Relaxed structures: Pm-3m YMg(100) on P42/mnm GeO2(100)

5 cells of YMg(100) on 6 of GeO2(100), with [02-1] along [001]; the film is strained by +3.5% and +1.5% in the plane and −2.7% along its normal. The learned potential PET-MAD placed the film on the substrate, for up to three pairs of terminations. DFT then relaxed up to 6 Å on each side of the interface, with the rest of the substrate held and the rest of the film rigid, and the same atoms of each slab alone.

The interface (48 Ge, 20 Mg, 96 O and 20 Y atoms), relaxed in r2SCAN+rVV10:
184
Lattice="8.6258 0 0 0 8.7991 0 0 0 46.08" pbc="T T F"
O 2.874 1.603 6.974
O 5.75 1.603 6.974
O 8.625 1.603 6.974
O 2.874 6.002 6.974
O 5.75 6.002 6.974
O 8.625 6.002 6.974
Ge 1.437 2.125 7.947
Ge 4.312 2.125 7.947
Ge 7.187 2.125 7.947
Ge 1.437 6.524 7.947
Ge 4.312 6.524 7.947
Ge 7.187 6.524 7.947
O 0 3.203 8.717
O 2.876 3.203 8.717
O 5.751 3.203 8.717
O 0 7.603 8.717
O 2.876 7.603 8.717
O 5.751 7.603 8.717
O 1.438 0.923 9.331
O 4.313 0.923 9.331
O 7.188 0.923 9.331
O 1.438 5.323 9.331
O 4.313 5.323 9.331
O 7.188 5.323 9.331
Ge 0 0.002 10.145
Ge 2.875 0.002 10.145
Ge 5.751 0.002 10.145
Ge 0 4.402 10.145
Ge 2.875 4.402 10.145
Ge 5.751 4.402 10.145
O 1.438 3.545 10.99
O 4.313 3.545 10.99
O 7.189 3.545 10.99
O 1.438 7.944 10.99
O 4.313 7.944 10.99
O 7.189 7.944 10.99
O 0 1.345 11.497
O 2.875 1.345 11.497
O 5.751 1.345 11.497
O 0 5.744 11.497
O 2.875 5.744 11.497
O 5.751 5.744 11.497
Ge 1.438 2.2 12.348
Ge 4.313 2.2 12.348
Ge 7.188 2.2 12.348
Ge 1.438 6.599 12.348
Ge 4.313 6.599 12.348
Ge 7.188 6.599 12.348
O 0 3.055 13.204
O 2.875 3.055 13.204
O 5.751 3.055 13.204
O 0 7.455 13.204
O 2.875 7.455 13.204
O 5.751 7.455 13.204
O 1.438 0.856 13.692
O 4.313 0.856 13.692
O 7.188 0.856 13.692
O 1.438 5.255 13.692
O 4.313 5.255 13.692
O 7.188 5.255 13.692
Ge 0 0 14.548
Ge 2.875 0 14.548
Ge 5.751 0 14.548
Ge 0 4.4 14.548
Ge 2.875 4.4 14.548
Ge 5.751 4.4 14.548
O 1.438 3.544 15.403
O 4.313 3.544 15.403
O 7.188 3.544 15.403
O 1.438 7.943 15.403
O 4.313 7.943 15.403
O 7.188 7.943 15.403
O 0 1.344 15.892
O 2.875 1.344 15.892
O 5.751 1.344 15.892
O 0 5.744 15.892
O 2.875 5.744 15.892
O 5.751 5.744 15.892
Ge 1.438 2.2 16.747
Ge 4.313 2.2 16.747
Ge 7.188 2.2 16.747
Ge 1.438 6.599 16.747
Ge 4.313 6.599 16.747
Ge 7.188 6.599 16.747
O 0 3.055 17.603
O 2.875 3.055 17.603
O 5.751 3.055 17.603
O 0 7.455 17.603
O 2.875 7.455 17.603
O 5.751 7.455 17.603
O 1.438 0.856 18.092
O 4.313 0.856 18.092
O 7.188 0.856 18.092
O 1.438 5.255 18.092
O 4.313 5.255 18.092
O 7.188 5.255 18.092
Ge 0 0 18.947
Ge 2.875 0 18.947
Ge 5.751 0 18.947
Ge 0 4.4 18.947
Ge 2.875 4.4 18.947
Ge 5.751 4.4 18.947
O 4.309 3.547 19.81
O 7.203 3.547 19.806
O 1.43 3.558 19.843
O 7.181 7.943 19.803
O 1.432 7.952 19.819
O 4.307 7.95 19.815
O 0.026 1.335 20.349
O 5.763 1.349 20.266
O 2.857 1.356 20.308
O 2.849 5.747 20.324
O 5.745 5.724 20.321
O 8.623 5.735 20.342
Ge 4.314 2.192 21.132
Ge 7.193 2.197 21.107
Ge 4.291 6.63 21.146
Ge 7.165 6.603 21.142
Ge 1.463 2.208 21.202
Ge 1.424 6.63 21.16
O 5.781 3.087 21.949
O 2.897 3.113 22.045
O 5.738 7.45 22.031
O 8.565 7.51 21.99
O 8.596 3.053 22.098
O 2.852 7.472 22.05
O 7.181 0.895 22.515
O 4.301 0.961 22.462
O 4.273 5.298 22.492
O 7.241 5.311 22.616
O 1.474 0.939 22.686
O 1.399 5.377 22.67
Ge 0.035 0.048 23.264
Ge 5.643 0.122 23.312
Ge 5.72 4.385 23.275
Ge 0.035 4.346 23.419
Ge 2.845 4.459 23.355
Ge 2.803 8.587 23.625
O 1.184 7.713 24.206
O 1.479 3.516 24.268
O 8.018 0.48 24.897
O 7.788 4.291 25.031
O 3.503 4.937 24.996
Y 7.673 2.251 26.026
Y 5.618 5.166 26.019
Y 8.617 7.411 26.036
O 6.395 7.211 26.11
Y 4.697 8.684 26.069
Y 2.431 3.524 26.295
Mg 1.628 0.765 27.999
Mg 4.978 2.506 27.988
Mg 3.081 6.281 28.111
Mg 8.37 4.567 28.262
Mg 6.539 7.638 28.267
Y 7.558 1.67 29.75
Y 4.054 0.001 29.923
Y 2.32 3.46 29.895
Y 5.65 5.098 29.861
Y 0.6 7.06 29.938
Mg 1.446 0.825 31.687
Mg 4.897 2.585 31.687
Mg 8.347 4.344 31.687
Mg 3.171 6.104 31.687
Mg 6.622 7.864 31.687
Y 7.484 1.705 33.538
Y 2.309 3.464 33.538
Y 5.759 5.224 33.538
Y 0.584 6.984 33.538
Y 4.034 8.744 33.538
Mg 1.448 0.824 35.353
Mg 4.899 2.584 35.353
Mg 8.349 4.344 35.353
Mg 3.174 6.104 35.353
Mg 6.624 7.864 35.353
Y 7.485 1.702 37.215
Y 2.309 3.462 37.215
Y 5.76 5.222 37.215
Y 0.584 6.981 37.215
Y 4.034 8.741 37.215
Mg 1.45 0.82 39.082
Mg 4.9 2.58 39.082
Mg 8.35 4.34 39.082
Mg 3.175 6.1 39.082
Mg 6.625 7.859 39.082

The strained slab of Pm-3m YMg(100) alone (20 Mg and 20 Y atoms), relaxed in r2SCAN+rVV10:
40
Lattice="8.6258 0 0 0 8.7991 0 0 0 25.92" pbc="T T F"
Y 3.973 0.062 6.58
Y 7.424 1.821 6.582
Y 2.247 3.582 6.581
Y 5.697 5.341 6.58
Y 0.523 7.102 6.581
Mg 1.387 0.942 8.327
Mg 4.834 2.702 8.325
Mg 8.285 4.462 8.325
Mg 3.11 6.222 8.325
Mg 6.56 7.98 8.324
Y 3.974 0.06 10.149
Y 7.422 1.821 10.148
Y 2.247 3.583 10.148
Y 5.698 5.342 10.148
Y 0.521 7.102 10.148
Mg 1.384 0.942 11.986
Mg 4.835 2.701 11.986
Mg 8.285 4.461 11.986
Mg 3.11 6.221 11.986
Mg 6.56 7.981 11.986
Y 3.972 0.062 13.836
Y 7.423 1.821 13.836
Y 2.247 3.581 13.836
Y 5.697 5.341 13.836
Y 0.522 7.101 13.836
Mg 1.386 0.941 15.651
Mg 4.837 2.701 15.651
Mg 8.287 4.461 15.651
Mg 3.112 6.221 15.651
Mg 6.562 7.981 15.651
Y 3.973 0.059 17.513
Y 7.423 1.819 17.513
Y 2.247 3.579 17.513
Y 5.698 5.338 17.513
Y 0.522 7.098 17.513
Mg 1.388 0.937 19.381
Mg 4.838 2.697 19.381
Mg 8.288 4.457 19.381
Mg 3.113 6.217 19.381
Mg 6.563 7.976 19.381
